Relaxed structures from a DFT study of interstitial H in amorphous InGaZnO4 of low density (4.75 g/cm³)

They can include metastable forms and reference structures, such as a clean host or a free molecule. Learned potentials proposed many of the starting structures, and made any amorphous part.

A periodic cell (Ga24HIn24O96Zn24, charge +1), relaxed in r2SCAN:
169
Lattice="13.9141 0 0 0 13.9141 0 0 0 13.9141" pbc="T T T"
O 12.022 2.217 0.045
O 6.278 9.009 0.144
O 3.596 5.923 0.22
O 11.025 8.799 0.238
Zn 4.794 1.435 0.345
Zn 2.243 9.89 0.329
O 6.809 1.563 0.508
In 7.301 7.174 0.538
O 6.625 12.31 0.531
O 4.068 13.588 0.625
In 11.073 10.916 0.691
In 13.255 8.45 0.777
O 0.326 5.646 0.875
O 1.417 8.277 0.926
O 8.959 10.84 1.006
O 13.076 10.505 1.181
Zn 9.37 4.835 1.296
O 11.315 4.394 1.421
Zn 2.147 6.521 1.398
O 4.817 3.195 1.525
O 8.977 6.651 1.718
Ga 5.227 12.62 1.656
Zn 5.467 9.044 1.879
O 11.137 0.488 2.033
Zn 10.388 7.918 1.968
Zn 6.639 2.704 2.082
Zn 12.787 5.539 2.119
O 2.123 10.949 2.1
In 11.612 2.489 2.345
O 6.296 7.312 2.437
O 12.265 7.475 2.375
O 8.011 4.146 2.506
O 5.04 10.923 2.679
O 3.868 8.47 2.806
Ga 9.112 10.873 2.833
In 0.202 11.222 2.802
O 10.806 11.682 2.768
Zn 4.046 4.07 3.028
O 2.843 5.669 3.061
Zn 7.588 6.023 3.195
O 9.604 9.165 3.239
Ga 3.307 10.157 3.229
O 5.639 13.389 3.312
O 13.37 2.464 3.411
O 13.475 13.07 3.391
Ga 11.591 13.203 3.353
O 6.995 2.023 3.881
O 10.133 2.633 3.909
In 4.71 6.927 3.943
O 12.561 5.254 4.01
Ga 8.399 3.23 4.083
O 7.906 11.468 4.062
Ga 6.097 11.759 4.062
O 5.619 5.054 4.156
Zn 12.616 7.17 4.366
O 3.895 2.8 4.535
Ga 1.839 5.824 4.642
O 0.721 7.304 4.643
O 13.841 10.239 4.613
In 5.303 1.197 4.736
O 8.523 6.653 4.72
In 13.644 0.845 4.782
Ga 13.277 3.796 4.778
O 2.724 9.916 4.936
O 11.648 0.112 4.998
In 9.509 8.361 5.109
O 1.103 4.256 5.197
Ga 1.132 8.973 5.214
O 3.389 6.135 5.632
O 11.468 8.018 5.629
O 5.453 11.038 5.625
In 10.722 1.826 5.75
O 8.221 4.095 5.667
O 1.462 1.046 5.765
Zn 2.221 2.769 5.785
O 5.792 7.45 5.832
O 4.315 13.673 5.819
In 4.698 4.298 5.936
O 12.607 2.598 6.01
Zn 8.428 11.448 5.997
Zn 13.897 11.374 6.215
In 7.392 6.027 6.286
O 8.226 9.486 6.333
In 6.083 9.317 6.73
O 5.725 2.036 6.786
Ga 5.403 12.58 6.811
O 7.183 12.822 6.821
Zn 2.584 13.804 6.825
O 9.105 1.473 6.907
O 1.546 12.16 6.926
O 9.885 12.287 6.856
In 2.96 10.607 6.981
Zn 4.035 7.152 7.115
O 1.231 9.2 7.06
In 7.54 2.897 7.178
Zn 11.941 8.891 7.195
O 3.32 3.438 7.269
O 6.095 4.821 7.448
O 12.636 10.726 7.419
O 4.145 9.034 7.511
O 8.585 6.785 7.885
O 4.21 11.944 8.037
In 8.734 13.646 8
Ga 4.367 2.212 8.126
Zn 8.553 8.737 8.281
In 11.009 11.491 8.401
O 3.443 0.697 8.515
O 10.342 9.353 8.487
O 8.6 3.717 8.722
O 6.805 9.474 8.721
Ga 0.556 9.195 8.76
H 1.169 11.653 8.782
O 4.059 6.602 8.925
O 12.858 8.375 8.933
Ga 8.62 5.512 9.194
O 1.203 10.902 9.412
O 7.808 0.775 9.59
O 5.201 2.973 9.621
In 5.267 5.132 9.619
O 9.909 12.822 9.585
O 6.18 12.25 9.734
Zn 3.65 8.207 9.805
In 4.242 13.208 9.794
O 1.626 8.394 10.026
Ga 11.497 9.083 9.975
Ga 5.867 10.444 9.951
Zn 8.179 2.554 10.113
O 4.028 10.08 10.196
O 7.126 5.758 10.269
O 11.64 10.836 10.42
O 9.743 5.232 10.642
Ga 7.111 13.452 10.776
Ga 2.421 10.742 10.887
O 5.505 0.42 11.234
O 10.934 7.888 11.2
Ga 5.489 2.278 11.324
Zn 11.277 6.041 11.309
O 3.019 12.454 11.311
In 10.097 11.913 11.435
O 4.512 5.114 11.612
O 7.234 3.027 11.695
O 6.268 10.148 11.727
Ga 1.068 8.206 11.779
O 3.932 8.028 11.927
O 1.556 6.365 12.037
In 8.108 5.281 12.054
O 8.086 12.619 12.077
O 9.29 10.136 12.235
O 1.553 9.92 12.298
Ga 3.389 6.333 12.352
O 12.391 5.008 12.464
Ga 9.949 8.487 12.642
O 13.398 7.727 12.671
Ga 4.925 9.349 12.688
O 4.435 2.563 12.759
O 8.639 7.235 12.831
Ga 0.023 5.937 13.034
Zn 3.743 12.465 13.057
O 11.213 12.423 13.163
O 9.207 0.902 13.313
In 7.565 10.783 13.291
Zn 8.195 2.512 13.351
O 9.502 4.05 13.351
Ga 11.38 3.848 13.507
In 4.933 4.388 13.655
O 6.829 5.263 13.731
O 3.96 10.603 13.651
In 11.069 0.41 13.874
Zn 7.709 13.771 13.88

A periodic cell (Ga24HIn24O96Zn24, charge +1), relaxed in HSE06:
169
Lattice="13.9141 0 0 0 13.9141 0 0 0 13.9141" pbc="T T T"
O 12.034 2.208 0.005
O 3.574 5.892 0.215
O 11.02 8.824 0.23
O 6.281 9.003 0.15
Zn 4.786 1.448 0.348
Zn 2.232 9.87 0.338
O 6.808 1.564 0.51
In 7.298 7.168 0.527
O 6.627 12.301 0.535
O 4.075 13.587 0.626
In 11.081 10.929 0.685
In 13.252 8.457 0.787
O 0.313 5.607 0.868
O 1.401 8.258 0.935
O 8.969 10.855 0.995
O 13.071 10.501 1.204
Zn 9.375 4.832 1.286
O 11.315 4.361 1.412
Zn 2.121 6.481 1.396
O 4.818 3.21 1.521
O 8.98 6.653 1.696
Ga 5.235 12.63 1.66
Zn 5.492 9.043 1.899
O 11.171 0.497 2.009
Zn 10.382 7.939 1.955
Zn 6.638 2.708 2.082
Zn 12.77 5.533 2.115
O 2.123 10.93 2.114
In 11.619 2.483 2.346
O 6.304 7.296 2.426
O 12.259 7.469 2.36
O 8.023 4.146 2.508
O 5.048 10.937 2.686
O 10.81 11.704 2.747
Ga 9.123 10.89 2.82
In 0.214 11.23 2.805
O 3.907 8.485 2.855
Zn 4.038 4.07 3.034
O 2.83 5.673 3.076
Zn 7.62 6.037 3.184
O 9.6 9.181 3.236
Ga 3.324 10.167 3.245
Ga 11.612 13.213 3.331
O 5.646 13.397 3.313
O 13.366 2.475 3.414
O 13.492 13.08 3.37
O 6.99 2.025 3.884
O 10.133 2.611 3.905
O 12.563 5.256 4.012
In 4.724 6.925 3.955
Ga 8.404 3.221 4.075
O 7.924 11.49 4.052
Ga 6.117 11.774 4.056
O 5.593 5.053 4.163
Zn 12.614 7.169 4.371
O 3.901 2.799 4.545
O 13.86 10.265 4.617
In 5.305 1.21 4.748
Ga 1.841 5.838 4.659
O 8.52 6.666 4.729
O 0.724 7.319 4.67
In 13.656 0.855 4.759
Ga 13.277 3.805 4.787
O 2.717 9.95 4.944
O 11.672 0.124 4.972
In 9.5 8.372 5.095
O 1.099 4.269 5.206
Ga 1.137 8.992 5.221
O 3.394 6.144 5.641
O 11.449 8.032 5.618
O 5.497 11.054 5.622
In 10.734 1.816 5.741
O 8.22 4.097 5.651
O 1.453 1.044 5.759
Zn 2.214 2.772 5.79
O 5.809 7.458 5.829
O 4.333 13.682 5.821
In 4.687 4.309 5.939
O 12.599 2.605 6.004
Zn 8.427 11.464 6.004
Zn 13.897 11.372 6.245
In 7.391 6.026 6.283
O 8.231 9.49 6.325
In 6.091 9.324 6.719
O 5.744 2.034 6.798
Ga 5.415 12.586 6.812
Zn 2.584 13.802 6.827
O 9.129 1.48 6.909
O 9.891 12.29 6.875
O 7.193 12.827 6.857
In 2.962 10.616 6.989
O 1.548 12.154 6.963
Zn 4.046 7.166 7.123
O 1.23 9.215 7.068
In 7.554 2.897 7.152
Zn 11.919 8.893 7.199
O 3.33 3.433 7.263
O 6.091 4.827 7.428
O 12.61 10.729 7.417
O 4.157 9.053 7.467
O 8.565 6.772 7.889
O 4.21 11.958 8.027
In 8.76 13.655 8.003
Ga 4.378 2.216 8.126
Zn 8.543 8.729 8.276
In 11.009 11.491 8.413
O 3.456 0.703 8.518
O 10.331 9.356 8.498
O 8.58 3.707 8.713
O 6.796 9.484 8.71
Ga 0.554 9.176 8.765
H 1.169 11.621 8.79
O 4.078 6.608 8.93
O 12.848 8.377 8.93
Ga 8.601 5.495 9.188
O 1.184 10.883 9.432
O 7.824 0.749 9.593
O 5.186 2.99 9.623
In 5.259 5.133 9.629
O 9.936 12.831 9.593
O 6.144 12.235 9.764
In 4.23 13.21 9.793
Zn 3.623 8.176 9.854
O 1.598 8.357 10.033
Ga 11.488 9.081 9.973
Ga 5.852 10.427 9.955
Zn 8.191 2.53 10.104
O 4.011 10.06 10.193
O 7.118 5.737 10.273
O 11.626 10.829 10.424
O 9.729 5.232 10.63
Ga 7.097 13.442 10.77
Ga 2.416 10.739 10.893
O 5.502 0.432 11.205
O 10.945 7.89 11.209
Ga 5.49 2.283 11.316
Zn 11.275 6.032 11.277
O 3.018 12.448 11.306
In 10.095 11.913 11.434
O 4.492 5.113 11.609
O 7.24 3.013 11.681
O 6.261 10.132 11.732
Ga 1.048 8.197 11.788
In 8.113 5.289 12.05
O 1.54 6.359 12.043
O 3.932 8.012 11.952
O 8.081 12.62 12.07
O 9.279 10.139 12.225
O 1.547 9.904 12.293
Ga 3.368 6.319 12.358
O 12.383 5.002 12.452
Ga 9.946 8.496 12.636
O 13.396 7.717 12.698
Ga 4.927 9.339 12.7
O 4.447 2.571 12.754
O 8.641 7.238 12.83
Ga 0.01 5.923 13.037
Zn 3.72 12.453 13.069
O 11.213 12.427 13.157
O 9.219 0.892 13.341
Zn 8.197 2.496 13.33
O 9.504 4.049 13.341
In 7.565 10.79 13.281
Ga 11.38 3.835 13.492
In 4.929 4.389 13.648
O 3.944 10.587 13.642
O 6.815 5.278 13.701
In 11.088 0.413 13.855
Zn 7.712 13.771 13.897

A periodic cell (Ga24HIn24O96Zn24, charge +1), relaxed in r2SCAN:
169
Lattice="13.9141 0 0 0 13.9141 0 0 0 13.9141" pbc="T T T"
O 12.029 2.204 0.051
O 6.326 9.02 0.134
O 11.02 8.828 0.238
Zn 4.787 1.43 0.334
O 3.64 5.892 0.286
Zn 2.241 9.87 0.332
O 6.801 1.551 0.497
O 6.581 12.296 0.485
In 7.332 7.172 0.555
O 4.034 13.59 0.586
In 11.112 10.938 0.682
In 13.251 8.447 0.801
O 0.33 5.601 0.945
O 1.414 8.246 0.893
O 8.983 10.939 0.953
O 13.109 10.507 1.178
Zn 9.374 4.818 1.304
O 11.313 4.378 1.428
Zn 2.148 6.512 1.422
O 4.829 3.179 1.532
Ga 5.182 12.608 1.613
O 8.996 6.632 1.735
Zn 5.53 9.079 1.885
O 11.131 0.481 2.036
Zn 10.388 7.922 1.958
Zn 6.654 2.679 2.081
O 2.136 10.929 2.098
Zn 12.768 5.526 2.161
In 11.615 2.479 2.357
O 6.335 7.341 2.445
O 12.255 7.473 2.383
O 8.013 4.136 2.509
O 3.893 8.447 2.696
O 5.048 10.925 2.656
Ga 9.128 10.915 2.781
In 0.225 11.219 2.821
O 10.849 11.667 2.764
Zn 4.041 4.079 3.011
O 2.846 5.678 3.085
Zn 7.585 6.008 3.214
O 9.549 9.186 3.178
Ga 3.307 10.104 3.215
O 5.623 13.428 3.241
Ga 11.617 13.199 3.348
O 13.372 2.483 3.42
O 13.497 13.083 3.368
O 7.017 2.014 3.883
O 10.138 2.622 3.924
In 4.698 6.935 3.898
O 12.518 5.257 4.046
O 7.942 11.552 4.007
Ga 6.13 11.818 3.984
Ga 8.411 3.231 4.088
O 5.638 5.083 4.136
Zn 12.634 7.177 4.385
O 3.901 2.834 4.531
O 13.871 10.233 4.617
In 5.305 1.228 4.714
Ga 1.843 5.857 4.672
O 8.516 6.698 4.721
O 0.714 7.317 4.674
In 13.665 0.851 4.774
Ga 13.266 3.806 4.799
O 2.798 9.739 4.911
O 11.674 0.106 4.992
In 9.522 8.406 5.062
O 1.086 4.298 5.217
Ga 1.152 8.99 5.266
O 5.514 11.081 5.532
O 3.418 6.169 5.632
O 11.458 8.041 5.611
O 1.468 1.128 5.749
O 8.207 4.129 5.654
In 10.73 1.801 5.761
Zn 2.224 2.839 5.802
O 5.803 7.488 5.831
O 4.325 13.714 5.785
In 4.731 4.314 5.92
Zn 8.434 11.533 5.946
O 12.604 2.595 6.021
H 3.653 9.313 6.055
Zn 13.854 11.438 6.208
In 7.416 6.064 6.298
O 8.264 9.553 6.293
In 6.142 9.394 6.604
O 1.581 12.214 6.601
Ga 5.354 12.557 6.745
Zn 2.585 13.843 6.743
O 5.718 2.115 6.76
O 9.862 12.379 6.835
O 7.139 12.831 6.828
O 9.092 1.503 6.908
O 4.008 9.179 7.008
Zn 4.142 7.161 7.107
O 1.184 9.15 7.117
In 7.548 2.936 7.176
Zn 11.934 8.945 7.162
O 3.333 3.505 7.274
O 12.509 10.796 7.282
O 6.1 4.877 7.453
In 2.621 10.747 7.62
O 8.589 6.818 7.903
In 8.68 13.675 7.996
Ga 4.364 2.252 8.113
O 4.221 11.978 8.053
Zn 8.511 8.776 8.257
In 10.97 11.538 8.377
O 3.449 0.727 8.476
O 10.288 9.405 8.479
O 6.701 9.462 8.629
O 8.603 3.749 8.729
O 4.195 6.721 8.91
O 12.79 8.403 8.905
Ga 0.554 9.075 8.861
Ga 8.648 5.545 9.211
O 1.332 10.732 9.337
O 7.765 0.797 9.59
O 5.204 3.002 9.616
In 5.299 5.16 9.623
O 9.844 12.829 9.582
O 6.157 12.231 9.759
In 4.246 13.263 9.783
Ga 5.795 10.424 9.907
Zn 3.541 8.073 10.007
Ga 11.443 9.118 9.951
O 3.952 9.984 9.987
Zn 8.173 2.57 10.104
O 1.533 8.079 10.065
O 7.152 5.776 10.29
O 11.626 10.87 10.392
O 9.777 5.259 10.651
Ga 2.39 10.712 10.849
Ga 7.1 13.445 10.77
O 5.497 0.435 11.228
O 10.947 7.916 11.201
Ga 5.494 2.294 11.315
Zn 11.314 6.073 11.33
O 3.073 12.386 11.278
In 10.09 11.923 11.426
O 4.522 5.144 11.613
O 7.238 3.037 11.696
O 6.199 10.134 11.687
Ga 1.038 8.135 11.842
O 3.917 8.013 12.004
In 8.143 5.284 12.066
O 8.078 12.623 12.071
O 1.562 6.306 12.156
O 9.261 10.128 12.183
O 1.573 9.855 12.277
Ga 3.387 6.3 12.434
O 12.39 4.986 12.481
Ga 9.954 8.506 12.639
O 13.366 7.664 12.718
Ga 4.937 9.332 12.74
O 4.442 2.577 12.752
O 8.666 7.235 12.848
Zn 3.752 12.443 13.03
Ga 0.01 5.882 13.11
O 11.238 12.428 13.136
In 7.557 10.789 13.246
O 9.204 0.884 13.327
Zn 8.196 2.494 13.344
O 9.502 4.032 13.353
Ga 11.376 3.828 13.515
In 4.979 4.375 13.666
O 6.856 5.267 13.737
O 3.959 10.591 13.668
In 11.073 0.402 13.875
Zn 7.702 13.753 13.886

A periodic cell (Ga24HIn24O96Zn24, charge +1), relaxed in HSE06:
169
Lattice="13.9141 0 0 0 13.9141 0 0 0 13.9141" pbc="T T T"
O 12.041 2.199 0.004
O 6.328 9.014 0.139
O 11.016 8.845 0.231
Zn 4.783 1.442 0.335
O 3.612 5.862 0.272
Zn 2.235 9.846 0.333
O 6.804 1.556 0.499
In 7.328 7.167 0.541
O 6.595 12.29 0.499
O 4.05 13.585 0.593
In 11.109 10.945 0.676
In 13.248 8.454 0.806
O 0.316 5.568 0.928
O 1.398 8.232 0.912
O 8.986 10.926 0.957
O 13.095 10.502 1.197
Zn 9.379 4.821 1.293
O 11.312 4.348 1.416
Zn 2.121 6.472 1.416
O 4.831 3.195 1.527
Ga 5.201 12.618 1.625
O 8.998 6.639 1.711
Zn 5.548 9.074 1.897
O 11.169 0.495 2.009
Zn 10.384 7.942 1.95
Zn 6.653 2.686 2.081
O 2.135 10.914 2.104
Zn 12.753 5.524 2.151
In 11.62 2.477 2.356
O 6.338 7.32 2.429
O 12.253 7.468 2.367
O 8.025 4.138 2.51
O 3.926 8.457 2.736
O 5.055 10.934 2.667
O 10.841 11.696 2.741
Ga 9.136 10.922 2.782
In 0.235 11.226 2.814
Zn 4.034 4.075 3.019
O 2.837 5.68 3.096
Zn 7.614 6.024 3.201
O 9.566 9.2 3.194
Ga 3.319 10.11 3.222
Ga 11.634 13.211 3.324
O 5.631 13.428 3.255
O 13.364 2.492 3.422
O 13.51 13.087 3.352
O 7.01 2.019 3.885
O 10.136 2.603 3.919
In 4.706 6.928 3.905
O 12.52 5.258 4.042
O 7.95 11.556 4.009
Ga 6.139 11.821 3.993
Ga 8.415 3.224 4.08
O 5.617 5.084 4.151
Zn 12.628 7.174 4.39
O 3.909 2.83 4.543
O 13.888 10.251 4.607
In 13.675 0.86 4.748
In 5.31 1.238 4.731
Ga 1.843 5.867 4.683
O 8.504 6.711 4.731
O 0.713 7.326 4.694
Ga 13.264 3.815 4.806
O 2.797 9.756 4.912
O 11.694 0.122 4.966
In 9.514 8.408 5.063
O 1.08 4.308 5.221
Ga 1.157 9.003 5.264
O 8.207 4.129 5.64
O 3.417 6.174 5.638
O 11.442 8.045 5.61
O 5.549 11.092 5.552
O 1.46 1.127 5.736
In 10.741 1.796 5.75
Zn 2.213 2.843 5.808
O 5.803 7.5 5.834
O 4.349 13.72 5.799
In 4.718 4.321 5.926
O 12.594 2.606 6.016
Zn 8.427 11.537 5.963
H 3.65 9.333 6.057
Zn 13.848 11.431 6.214
In 7.404 6.062 6.292
O 8.26 9.545 6.292
In 6.141 9.395 6.612
O 1.57 12.218 6.624
Zn 2.586 13.842 6.735
O 5.735 2.115 6.774
Ga 5.366 12.562 6.767
O 9.115 1.503 6.907
O 9.867 12.369 6.855
O 7.148 12.829 6.874
O 4.004 9.197 7.003
Zn 4.138 7.176 7.11
O 1.183 9.166 7.114
In 7.564 2.931 7.151
Zn 11.919 8.942 7.171
O 3.339 3.496 7.27
O 12.497 10.795 7.287
O 6.091 4.884 7.434
In 2.617 10.76 7.622
O 8.566 6.804 7.902
In 8.711 13.68 8
Ga 4.372 2.254 8.117
O 4.21 11.988 8.058
Zn 8.509 8.764 8.255
In 10.978 11.535 8.39
O 3.463 0.73 8.483
O 10.283 9.405 8.494
O 6.698 9.474 8.628
O 8.582 3.737 8.717
O 4.2 6.725 8.912
O 12.792 8.406 8.909
Ga 0.559 9.068 8.855
Ga 8.624 5.526 9.2
O 1.346 10.714 9.338
O 7.79 0.771 9.594
O 5.188 3.021 9.618
In 5.286 5.166 9.628
O 9.882 12.84 9.588
O 6.123 12.224 9.79
In 4.228 13.264 9.794
Ga 5.796 10.416 9.923
Zn 3.533 8.067 10.022
Ga 11.443 9.115 9.954
O 3.959 9.977 10.024
Zn 8.189 2.548 10.097
O 1.522 8.071 10.064
O 7.141 5.757 10.288
O 11.617 10.863 10.399
O 9.758 5.257 10.635
Ga 7.087 13.441 10.767
Ga 2.39 10.71 10.857
O 5.496 0.452 11.2
O 10.956 7.915 11.208
Ga 5.495 2.303 11.306
Zn 11.306 6.061 11.292
O 3.058 12.389 11.284
In 10.091 11.924 11.424
O 4.501 5.139 11.606
O 7.244 3.025 11.68
O 6.215 10.115 11.697
Ga 1.024 8.13 11.837
O 3.922 7.995 12.018
In 8.142 5.293 12.057
O 1.545 6.303 12.147
O 8.075 12.624 12.065
O 9.262 10.136 12.188
O 1.565 9.842 12.271
Ga 3.368 6.288 12.429
O 12.38 4.986 12.466
Ga 9.952 8.51 12.634
O 4.454 2.585 12.749
O 13.369 7.663 12.737
Ga 4.943 9.321 12.739
O 8.664 7.238 12.842
Ga 13.913 5.875 13.101
Zn 3.721 12.428 13.05
O 11.23 12.432 13.137
In 7.561 10.795 13.246
Zn 8.199 2.483 13.323
O 9.503 4.036 13.343
O 9.217 0.88 13.35
Ga 11.376 3.819 13.496
In 4.97 4.379 13.659
O 6.838 5.282 13.705
O 3.947 10.572 13.653
In 11.092 0.41 13.854
Zn 7.709 13.756 13.901

A periodic cell (Ga24HIn24O96Zn24, charge +1), relaxed in r2SCAN:
169
Lattice="13.9141 0 0 0 13.9141 0 0 0 13.9141" pbc="T T T"
In 11.163 0.372 0.03
O 12.043 2.216 0.065
O 6.269 9.027 0.135
Zn 7.706 13.75 0.073
O 11.02 8.81 0.209
Zn 4.752 1.409 0.341
O 3.648 5.873 0.288
Zn 2.279 9.844 0.292
O 6.758 1.546 0.487
In 7.291 7.196 0.524
O 6.593 12.289 0.552
O 4.013 13.564 0.589
In 13.245 8.432 0.726
In 11.067 10.924 0.663
O 0.315 5.613 0.943
O 1.413 8.245 0.86
O 8.976 10.909 1
O 13.076 10.51 1.106
Zn 9.346 4.82 1.289
O 11.296 4.376 1.438
Zn 2.152 6.496 1.408
O 4.813 3.163 1.551
Ga 5.16 12.603 1.637
O 8.97 6.648 1.697
Zn 5.412 9.043 1.844
Zn 10.372 7.923 1.942
O 11.549 0.402 2.074
Zn 6.637 2.653 2.08
O 2.131 10.907 2.087
Zn 12.744 5.544 2.152
O 12.251 7.495 2.34
In 11.654 2.472 2.358
O 6.285 7.324 2.425
O 7.98 4.15 2.493
O 5.004 10.929 2.671
O 3.852 8.481 2.835
Ga 9.12 10.899 2.828
In 0.205 11.104 2.754
O 10.824 11.694 2.784
Zn 4.061 4.074 3.037
O 2.865 5.661 3.072
Zn 7.583 6.042 3.185
O 9.588 9.179 3.208
Ga 3.293 10.165 3.301
O 5.604 13.411 3.275
O 13.37 2.502 3.494
Ga 11.642 13.144 3.487
O 10.101 2.578 3.847
O 6.987 2.024 3.891
O 13.491 12.779 3.879
O 12.493 5.311 4.047
In 4.718 6.945 3.955
O 7.905 11.52 4.027
Ga 6.091 11.785 4.016
Ga 8.384 3.243 4.061
O 5.647 5.081 4.185
Zn 12.641 7.254 4.328
O 0.736 7.292 4.547
O 13.765 10.069 4.517
O 3.887 2.838 4.566
Ga 1.847 5.83 4.637
In 5.286 1.216 4.746
O 8.534 6.686 4.706
Ga 13.24 3.874 4.822
In 13.583 0.953 4.947
O 2.684 9.943 4.993
O 11.611 0.184 5.056
In 9.515 8.402 5.094
O 1.071 4.301 5.245
Ga 1.143 8.941 5.203
O 3.385 6.152 5.647
O 11.503 8.151 5.59
O 5.473 11.044 5.57
O 8.295 4.11 5.654
Zn 13.857 11.681 5.653
In 10.643 1.91 5.756
Zn 2.222 2.841 5.837
O 4.273 13.695 5.793
O 1.421 1.145 5.859
O 5.779 7.473 5.851
In 4.702 4.338 5.955
Zn 8.33 11.454 5.984
O 12.521 2.691 6.056
In 7.405 6.062 6.273
O 8.191 9.494 6.301
O 1.462 12.202 6.628
In 5.988 9.351 6.737
O 5.725 2.051 6.783
O 9.812 12.316 6.809
Ga 5.304 12.541 6.765
O 7.095 12.814 6.82
Zn 2.54 13.792 6.795
O 9.042 1.486 6.9
O 1.104 8.987 7.036
Zn 3.969 7.215 7.123
In 7.526 2.957 7.168
Zn 12.095 8.919 7.159
In 2.667 10.622 7.244
O 3.344 3.49 7.31
O 12.693 11.061 7.265
O 6.153 4.814 7.436
O 4.048 9.09 7.525
O 8.612 6.798 7.882
H 13.422 11.154 7.907
O 4.139 11.944 8.034
In 8.618 13.669 7.977
Ga 4.372 2.213 8.123
Zn 8.566 8.758 8.202
O 10.393 9.387 8.387
In 10.879 11.521 8.353
O 3.426 0.71 8.489
O 8.636 3.732 8.72
O 6.819 9.495 8.685
Ga 0.754 8.937 8.833
O 4.164 6.609 8.905
O 12.889 8.522 8.889
Ga 8.662 5.528 9.197
O 1.484 10.62 9.198
O 7.741 0.793 9.595
O 5.229 2.96 9.623
In 5.298 5.112 9.632
O 9.774 12.817 9.562
O 6.156 12.247 9.75
In 4.206 13.211 9.768
Zn 3.699 8.122 9.907
Ga 11.501 9.147 9.934
Ga 5.905 10.435 9.953
Zn 8.12 2.579 10.084
O 1.66 7.959 10.053
O 7.162 5.727 10.276
O 4.116 9.983 10.347
O 11.609 10.921 10.318
O 9.789 5.291 10.65
Ga 2.414 10.705 10.791
Ga 7.07 13.461 10.793
O 5.45 0.407 11.242
O 10.956 7.951 11.163
Ga 5.471 2.264 11.339
Zn 11.322 6.098 11.34
O 2.986 12.415 11.263
In 10.07 11.966 11.422
O 4.561 5.082 11.634
O 7.237 2.98 11.718
O 6.357 10.117 11.716
Ga 1.126 8.086 11.819
O 3.953 7.956 11.994
In 8.147 5.281 12.061
O 8.086 12.7 12.115
O 1.592 6.253 12.167
O 1.577 9.833 12.215
O 9.313 10.185 12.239
Ga 3.427 6.262 12.42
O 12.381 4.989 12.487
Ga 9.943 8.516 12.609
Ga 4.928 9.371 12.607
O 13.401 7.641 12.654
O 4.415 2.561 12.769
O 8.648 7.258 12.816
Zn 3.702 12.453 13.006
Ga 0.026 5.862 13.095
O 11.242 12.429 13.126
O 9.499 4.023 13.341
In 7.563 10.8 13.304
Zn 8.205 2.457 13.355
Ga 11.368 3.831 13.523
O 3.963 10.598 13.61
O 9.249 0.897 13.67
In 4.991 4.351 13.689
O 6.866 5.267 13.733
